Relaxed structures from a DFT study of Fe on W's site at the top of the slip by 1/2[11-1] on (112) in W (Im-3m)

They can include metastable forms and reference structures, such as a clean host or a free molecule. Learned potentials proposed many of the starting structures, and made any amorphous part.

A guest at one site (FeW101, net moment 3 μB), relaxed in r2SCAN with the slip held:
102
Lattice="0 -8.9631 0 8.2331 4.4815 0 0.6495 -2.2408 22.1807" pbc="T T T"
Fe 0.916 -6.723 0.547
W 3.649 -6.722 0.548
W 0.915 -2.241 0.548
W 3.661 -2.241 0.546
W 6.413 -2.241 0.548
W 6.402 2.241 0.549
W 1.825 -4.488 1.833
W 4.568 -4.483 1.838
W 7.329 -4.466 1.83
W 1.825 0.006 1.833
W 4.568 0.002 1.839
W 7.329 -0.015 1.829
W 2.732 -6.722 3.112
W 2.745 -2.241 3.13
W 5.49 -2.241 3.127
W 8.237 -2.241 3.121
W 5.495 2.241 3.126
W 8.233 2.241 3.13
W 0.915 -8.961 4.42
W 0.915 -4.483 4.419
W 3.659 -4.482 4.422
W 6.403 -4.482 4.423
W 3.659 0.001 4.422
W 6.403 0 4.423
W 1.83 -6.722 5.717
W 4.571 -6.722 5.712
W 1.829 -2.241 5.715
W 4.576 -2.241 5.715
W 7.319 -2.241 5.715
W 7.318 2.241 5.717
W 2.744 -4.482 6.997
W 5.488 -4.48 6.998
W 8.233 -4.481 6.996
W 2.744 0 6.997
W 5.488 -0.001 6.997
W 8.234 -0.001 6.996
W 0.916 -6.723 8.296
W 3.66 -6.722 8.296
W 0.914 -2.241 8.297
W 3.657 -2.241 8.297
W 6.404 -2.241 8.297
W 6.404 2.241 8.297
W 1.829 -8.963 9.587
W 1.829 -4.482 9.587
W 4.574 -4.481 9.587
W 7.319 -4.482 9.588
W 4.575 -0.001 9.587
W 7.317 0.001 9.586
W 1.563 -6.722 11.098
W 4.309 -6.721 11.097
W 1.564 -2.241 11.098
W 4.309 -2.241 11.097
W 7.053 -2.24 11.097
W 7.055 2.24 11.097
W 2.48 -8.963 12.388
W 2.479 -4.482 12.387
W 5.225 -4.482 12.387
W 7.968 -4.481 12.388
W 5.223 0 12.389
W 7.968 0 12.388
W 0.649 -6.722 13.689
W 3.394 -6.722 13.688
W 6.138 -6.723 13.689
W 0.65 -2.24 13.689
W 3.395 -2.242 13.688
W 6.137 -2.24 13.689
W 1.565 -8.963 14.97
W 1.564 -4.482 14.969
W 4.308 -4.482 14.97
W 7.053 -4.481 14.97
W 4.308 0 14.97
W 7.054 0 14.97
W 2.479 -6.722 16.266
W 5.224 -6.723 16.265
W 2.479 -2.24 16.266
W 5.224 -2.24 16.265
W 7.968 -2.241 16.265
W 7.968 2.241 16.265
W 0.649 -8.963 17.56
W 3.393 -8.963 17.56
W 0.65 -4.481 17.561
W 3.394 -4.482 17.559
W 6.141 -4.482 17.564
W 6.137 0 17.56
W 1.564 -6.724 18.856
W 4.309 -6.722 18.853
W 7.053 -6.721 18.853
W 1.564 -2.24 18.856
W 4.309 -2.241 18.853
W 7.053 -2.242 18.854
W 2.48 -4.482 20.146
W 5.222 0 20.148
W 7.967 0 20.146
W 2.474 -8.963 20.155
W 5.217 -4.481 20.151
W 7.981 -4.481 20.163
W 0.655 -6.729 21.444
W 3.383 -6.738 21.446
W 6.144 -6.721 21.438
W 0.655 -2.234 21.443
W 3.383 -2.225 21.447
W 6.144 -2.242 21.437

A guest at one site (FeW101, net moment 2.6 μB), relaxed in r2SCAN with the slip held:
102
Lattice="0 -8.9631 0 8.2331 4.4815 0 0.6495 -2.2408 22.1807" pbc="T T T"
W 0.915 -6.722 0.552
W 3.659 -6.722 0.552
W 0.915 -2.241 0.552
W 3.659 -2.241 0.551
W 6.402 -2.24 0.551
W 6.404 2.24 0.552
W 1.83 -4.481 1.848
W 4.574 -4.481 1.848
W 7.318 -4.482 1.848
W 1.83 -0.001 1.847
W 4.573 0 1.848
W 7.319 0 1.847
W 2.744 -6.722 3.145
W 2.744 -2.241 3.144
W 5.489 -2.239 3.144
W 8.233 -2.24 3.142
W 5.489 2.239 3.144
W 8.233 2.24 3.142
W 0.912 -8.963 4.436
W 0.916 -4.481 4.443
W 3.661 -4.481 4.439
W 6.404 -4.481 4.441
W 3.658 0 4.436
W 6.403 0 4.438
W 1.831 -6.72 5.735
W 4.573 -6.723 5.735
W 1.83 -2.243 5.735
W 4.573 -2.239 5.735
W 7.318 -2.238 5.735
W 7.317 2.238 5.735
W 2.749 -4.481 7.024
W 5.489 -4.481 7.021
W 8.247 -4.482 7.013
W 2.735 0 7.022
W 5.479 0 7.017
W 8.233 0 7.019
W 0.923 -6.722 8.323
W 3.644 -6.738 8.33
W 0.923 -2.24 8.323
W 3.643 -2.225 8.33
W 6.411 -2.237 8.31
W 6.411 2.237 8.309
Fe 1.792 -8.962 9.528
W 1.86 -4.483 9.609
W 4.621 -4.482 9.608
W 7.38 -4.481 9.591
W 4.525 0 9.59
W 7.265 -0.001 9.598
W 1.558 -6.803 11.04
W 1.56 -2.161 11.039
W 4.307 -6.706 11.106
W 4.313 -2.257 11.105
W 7.058 -2.269 11.089
W 7.056 2.27 11.088
W 2.479 -8.964 12.336
W 2.473 -4.481 12.371
W 5.217 -4.481 12.398
W 7.958 -4.481 12.407
W 5.224 -0.001 12.364
W 7.99 0 12.356
W 0.653 -6.725 13.665
W 3.389 -6.727 13.673
W 6.14 -6.728 13.681
W 0.653 -2.238 13.664
W 3.39 -2.236 13.672
W 6.139 -2.235 13.682
W 1.565 -4.481 14.949
W 4.304 0 14.949
W 7.056 0 14.95
W 1.565 -8.963 14.955
W 4.308 -4.482 14.96
W 7.053 -4.482 14.966
W 2.478 -2.241 16.249
W 2.478 -6.722 16.25
W 5.223 -6.723 16.253
W 5.223 -2.24 16.253
W 7.969 -2.239 16.254
W 7.969 2.239 16.254
W 0.651 -8.963 17.547
W 3.394 -8.963 17.547
W 0.65 -4.482 17.546
W 3.392 -4.482 17.548
W 6.139 0 17.546
W 6.137 -4.482 17.551
W 1.564 -6.723 18.844
W 4.308 -6.723 18.844
W 7.054 -6.722 18.844
W 1.564 -2.24 18.844
W 4.309 -2.24 18.844
W 7.053 -2.241 18.844
W 2.479 -8.963 20.139
W 2.479 -4.481 20.14
W 5.223 -4.482 20.14
W 7.968 -4.482 20.141
W 5.224 0 20.139
W 7.968 0 20.139
W 0.649 -6.722 21.436
W 3.394 -6.722 21.436
W 6.138 -6.723 21.436
W 0.65 -2.241 21.436
W 3.393 -2.24 21.436
W 6.138 -2.241 21.437

A guest at one site (FeW101, net moment 2.5 μB), relaxed in r2SCAN with the slip held:
102
Lattice="0 -8.9631 0 8.2331 4.4815 0 0.6495 -2.2408 22.1807" pbc="T T T"
W 0.916 -6.723 0.553
W 3.659 -6.722 0.551
W 0.914 -2.241 0.552
W 3.659 -2.24 0.552
W 6.403 -2.241 0.551
W 6.404 2.241 0.552
W 1.83 -4.482 1.847
W 4.574 -4.483 1.846
W 7.319 -4.481 1.846
W 1.829 0 1.847
W 4.574 0.001 1.846
W 7.318 0 1.846
W 2.742 -6.722 3.143
W 2.745 -2.241 3.141
W 5.492 -2.241 3.146
W 8.231 -2.241 3.139
W 5.488 2.241 3.142
W 8.234 2.241 3.145
W 0.914 -8.963 4.437
W 0.914 -4.482 4.437
W 3.66 -4.479 4.433
W 6.404 -4.481 4.437
W 3.66 -0.002 4.433
W 6.404 -0.001 4.438
W 1.827 -6.722 5.728
W 4.572 -6.723 5.729
W 1.827 -2.241 5.733
W 4.57 -2.241 5.733
W 7.335 -2.241 5.746
W 7.312 2.241 5.73
W 2.737 -4.496 7.006
W 5.491 -4.478 7.008
W 8.239 -4.47 7.023
W 2.736 0.015 7.006
W 5.491 -0.003 7.009
W 8.239 -0.012 7.023
Fe 0.926 -6.723 8.3
W 3.634 -6.722 8.3
W 0.918 -2.241 8.305
W 3.657 -2.241 8.311
W 6.418 -2.24 8.303
W 6.401 2.241 8.31
W 1.845 -8.941 9.577
W 1.844 -4.505 9.576
W 4.556 -4.474 9.591
W 7.323 -4.455 9.576
W 4.555 -0.006 9.59
W 7.32 -0.027 9.577
W 1.564 -6.723 11.053
W 4.305 -6.722 11.089
W 1.559 -2.241 11.087
W 4.316 -2.239 11.103
W 7.04 -2.24 11.112
W 7.067 2.24 11.078
W 2.475 -8.96 12.367
W 2.476 -4.485 12.365
W 5.224 -4.486 12.386
W 7.97 -4.482 12.381
W 5.224 0.004 12.386
W 7.97 0.001 12.382
W 0.652 -6.722 13.675
W 3.39 -6.722 13.672
W 6.139 -6.722 13.675
W 0.651 -2.241 13.676
W 3.393 -2.241 13.68
W 6.138 -2.241 13.687
W 1.564 -8.962 14.958
W 1.564 -4.483 14.959
W 4.308 -4.481 14.959
W 7.055 -4.483 14.962
W 4.308 0 14.959
W 7.054 0.001 14.963
W 2.479 -6.722 16.254
W 5.223 -6.722 16.254
W 2.479 -2.241 16.255
W 5.223 -2.242 16.257
W 7.969 -2.241 16.256
W 7.967 2.241 16.255
W 0.65 -8.963 17.55
W 3.394 -8.963 17.551
W 0.65 -4.482 17.55
W 3.394 -4.482 17.551
W 6.138 -4.482 17.551
W 6.138 0 17.551
W 1.564 -6.722 18.846
W 4.308 -6.722 18.846
W 7.053 -6.723 18.845
W 1.564 -2.241 18.846
W 4.309 -2.241 18.847
W 7.054 -2.24 18.847
W 2.478 -8.963 20.142
W 2.479 -4.482 20.141
W 5.224 -4.482 20.141
W 7.968 -4.481 20.142
W 5.224 0 20.143
W 7.968 0 20.142
W 0.649 -6.722 21.437
W 3.394 -6.722 21.436
W 6.139 -6.722 21.437
W 0.65 -2.241 21.437
W 3.394 -2.241 21.436
W 6.138 -2.24 21.437

A guest at one site (FeW101, net moment 2.6 μB), relaxed in r2SCAN with the slip held:
102
Lattice="0 -8.9631 0 8.2331 4.4815 0 0.6495 -2.2408 22.1807" pbc="T T T"
W 0.915 -6.722 0.553
W 3.659 -6.722 0.554
W 0.915 -2.241 0.552
W 3.658 -2.241 0.554
W 6.404 -2.24 0.553
W 6.404 2.24 0.553
W 1.829 -4.482 1.849
W 4.574 -4.482 1.847
W 1.83 0 1.847
W 4.574 0 1.846
W 7.317 0 1.847
W 7.321 -4.481 1.851
W 2.744 -6.725 3.143
W 2.744 -2.239 3.143
W 5.489 -2.24 3.14
W 8.233 -2.241 3.142
W 5.489 2.241 3.14
W 8.233 2.241 3.141
W 0.926 -8.963 4.45
W 0.913 -4.481 4.432
W 3.659 -4.482 4.433
W 6.398 -4.482 4.439
W 3.656 0 4.446
W 6.404 0 4.436
W 1.836 -6.73 5.735
W 4.565 -6.738 5.732
W 1.836 -2.232 5.735
W 4.565 -2.225 5.732
W 7.321 -2.244 5.727
W 7.321 2.244 5.727
W 2.747 -4.482 7.003
W 5.485 -4.481 7.007
W 8.245 -4.481 7.003
Fe 2.739 0 6.995
W 5.48 0 7.003
W 8.237 0 7.007
W 0.925 -6.737 8.286
W 3.654 -6.741 8.294
W 0.926 -2.226 8.287
W 3.653 -2.222 8.293
W 6.399 -2.239 8.302
W 6.398 2.24 8.301
W 1.837 -8.962 9.558
W 1.846 -4.482 9.585
W 4.572 -4.482 9.591
W 7.323 -4.481 9.587
W 4.545 -0.001 9.567
W 7.321 0 9.583
W 1.56 -6.737 11.084
W 4.314 -6.721 11.088
W 1.56 -2.227 11.085
W 4.316 -2.243 11.089
W 7.051 -2.243 11.097
W 7.051 2.244 11.096
W 2.478 -8.964 12.374
W 2.48 -4.481 12.374
W 5.225 -4.481 12.387
W 7.968 -4.482 12.389
W 5.22 0 12.377
W 7.97 0 12.378
W 0.65 -6.722 13.681
W 3.393 -6.723 13.678
W 6.138 -6.723 13.683
W 0.651 -2.241 13.681
W 3.393 -2.24 13.678
W 6.138 -2.24 13.683
W 1.565 -8.963 14.962
W 1.565 -4.482 14.96
W 4.308 -4.481 14.962
W 7.054 -4.482 14.964
W 4.307 0 14.961
W 7.053 0 14.96
W 2.479 -6.722 16.257
W 5.223 -6.722 16.257
W 2.479 -2.241 16.258
W 5.223 -2.24 16.257
W 7.968 -2.241 16.259
W 7.968 2.24 16.258
W 0.65 -8.963 17.553
W 3.394 -8.963 17.553
W 0.65 -4.482 17.552
W 3.394 -4.482 17.552
W 6.138 -4.482 17.554
W 6.138 0 17.553
W 1.565 -6.722 18.848
W 4.308 -6.722 18.848
W 7.053 -6.722 18.848
W 1.564 -2.241 18.848
W 4.308 -2.241 18.849
W 7.053 -2.241 18.848
W 2.479 -8.963 20.144
W 2.479 -4.481 20.143
W 5.224 -4.482 20.143
W 7.968 -4.481 20.144
W 5.224 0 20.143
W 7.968 0 20.144
W 0.65 -6.722 21.439
W 3.394 -6.722 21.439
W 6.138 -6.722 21.439
W 0.649 -2.241 21.439
W 3.394 -2.24 21.438
W 6.138 -2.241 21.439

A guest at one site (FeW101, net moment 3 μB), relaxed in r2SCAN with the slip held:
102
Lattice="0 -8.9631 0 8.2331 4.4815 0 0.6495 -2.2408 22.1807" pbc="T T T"
W 0.91 -6.716 0.539
W 3.654 -6.721 0.545
W 0.909 -2.247 0.54
W 3.653 -2.242 0.545
W 6.414 -2.225 0.536
W 6.414 2.225 0.536
W 1.817 -4.482 1.818
W 4.581 -4.481 1.831
W 7.318 -4.481 1.836
W 1.83 0 1.836
W 4.575 0 1.834
W 7.322 0 1.827
W 2.745 -6.721 3.129
W 2.745 -2.242 3.129
W 5.488 -2.242 3.129
W 8.233 -2.239 3.126
W 5.488 2.241 3.129
W 8.233 2.239 3.126
W 0.915 -8.963 4.421
W 0.915 -4.482 4.422
W 3.656 -4.481 4.418
W 6.404 -4.481 4.422
W 3.661 0 4.421
W 6.405 0 4.421
W 1.829 -6.722 5.717
W 4.574 -6.723 5.718
W 1.829 -2.241 5.717
W 4.574 -2.24 5.718
W 7.319 -2.241 5.717
W 7.319 2.241 5.717
W 2.745 -4.482 6.997
W 5.489 -4.482 6.998
W 8.233 -4.481 6.998
W 2.743 0 6.998
W 5.489 0 6.998
W 8.233 0 6.998
W 0.915 -6.723 8.299
W 3.659 -6.722 8.299
W 0.915 -2.241 8.298
W 3.659 -2.241 8.298
W 6.404 -2.241 8.3
W 6.403 2.242 8.3
W 1.83 -8.963 9.589
W 1.83 -4.482 9.589
W 4.572 -4.481 9.589
W 7.319 -4.482 9.589
W 4.574 -0.001 9.588
W 7.319 0 9.587
W 1.564 -6.722 11.101
W 4.309 -6.722 11.101
W 1.564 -2.241 11.099
W 4.311 -2.242 11.099
W 7.053 -2.241 11.099
W 7.052 2.241 11.1
W 2.479 -8.964 12.388
W 2.479 -4.481 12.389
W 5.224 -4.482 12.39
W 7.968 -4.482 12.39
W 5.223 0 12.39
W 7.967 0 12.389
W 0.65 -6.722 13.69
W 3.393 -6.722 13.691
W 6.139 -6.722 13.69
W 0.65 -2.241 13.69
W 3.393 -2.241 13.69
W 6.138 -2.241 13.691
W 1.564 -8.963 14.971
W 1.564 -4.482 14.971
W 4.309 -4.483 14.97
W 7.053 -4.482 14.971
W 4.309 0.001 14.97
W 7.053 0 14.971
W 2.478 -6.722 16.267
W 5.222 -6.722 16.267
W 2.479 -2.241 16.266
W 5.227 -2.241 16.271
W 7.968 -2.241 16.266
W 7.968 2.241 16.268
W 0.649 -8.962 17.562
W 3.395 -8.964 17.559
W 0.649 -4.483 17.562
W 3.394 -4.481 17.559
W 6.138 -4.48 17.56
W 6.138 -0.001 17.56
W 1.56 -6.722 18.862
W 4.307 -6.723 18.855
W 7.053 -6.722 18.852
W 1.565 -2.241 18.853
W 4.301 -2.241 18.857
W 7.065 -2.241 18.87
W 5.229 -4.48 20.143
W 7.974 -4.475 20.149
W 5.229 -0.002 20.143
W 7.972 -0.006 20.149
W 2.468 -8.947 20.152
W 2.468 -4.497 20.152
Fe 0.649 -6.722 21.434
W 3.384 -6.722 21.434
W 6.136 -6.722 21.436
W 0.649 -2.241 21.434
W 3.396 -2.241 21.433
W 6.148 -2.241 21.435
